Relaxed point defects in YCuO2 (R-3m)

Each is one defect in a periodic cell, named by the atoms that it adds and removes. Nearby atoms may have rearranged, and its site needn't be the most stable one. Unless it was free, the lattice is the bulk crystal's, which may come from another functional.

One O vacancy (Cu15O29Y15), relaxed in r2SCAN:
59
Lattice="5.2991 -7.1386 -5.6667 3.5327 -8.1584 5.6667 -12.3645 7.1386 -11.3334" pbc="T T T"
Cu -5.361 -0.964 -14.135
O -3.548 -4.096 -12.374
O -5.366 -0.978 -12.306
Y -3.528 -2.042 -11.38
Y -5.277 -5.115 -11.294
Y -10.605 4.099 -11.32
O -3.501 -6.134 -10.286
O -5.259 -3.073 -10.312
O -1.782 -3.07 -10.342
O -8.836 3.092 -10.319
Cu -7.062 -0.003 -8.816
Cu -3.502 -6.201 -8.464
Cu -0.025 -6.145 -8.508
Cu -1.778 -3.067 -8.533
Cu -5.297 -3.036 -8.506
Cu -3.541 -0.006 -8.515
Cu -8.827 3.035 -8.513
O -7.062 -0.005 -6.799
O 1.789 -9.172 -6.712
O 0.002 -6.142 -6.692
O 3.546 -6.109 -6.694
O -5.308 -3.064 -6.7
O -1.766 -3.058 -6.724
O -3.528 0.012 -6.707
O -3.522 -6.196 -6.634
Y 1.8 -7.145 -5.662
Y -3.53 -4.077 -5.685
Y 0.007 -4.081 -5.706
Y -8.796 -1.007 -5.719
Y -5.318 -1.006 -5.725
Y -1.764 -1.017 -5.687
Y -7.064 2.011 -5.737
Y 3.534 -10.193 -5.645
Y -1.717 -7.117 -5.604
O 0.046 -8.177 -4.656
O -1.746 -5.061 -4.655
O -0.022 -2.071 -4.653
O -3.53 -2.036 -4.67
O -5.316 1.013 -4.655
O 3.562 -8.147 -4.616
O 1.761 -5.102 -4.637
O -7.061 -2.018 -4.624
Cu -3.512 -2.032 -2.858
Cu 5.318 -11.198 -2.817
Cu 3.616 -8.118 -2.795
Cu -1.764 -5.093 -2.845
Cu 1.77 -5.104 -2.824
Cu -0.002 -2.034 -2.842
O 5.328 -11.204 -1.005
O 3.607 -8.122 -0.966
O -1.757 -5.087 -1.034
O 1.772 -5.097 -1.01
O 0 -2.044 -1.03
Y -0.016 -6.117 0.004
Y 3.493 -6.092 0.047
Y 5.306 -9.222 0.067
O 1.737 -7.145 1.02
O 0.002 -4.077 1.04
Cu 1.79 -7.14 2.829
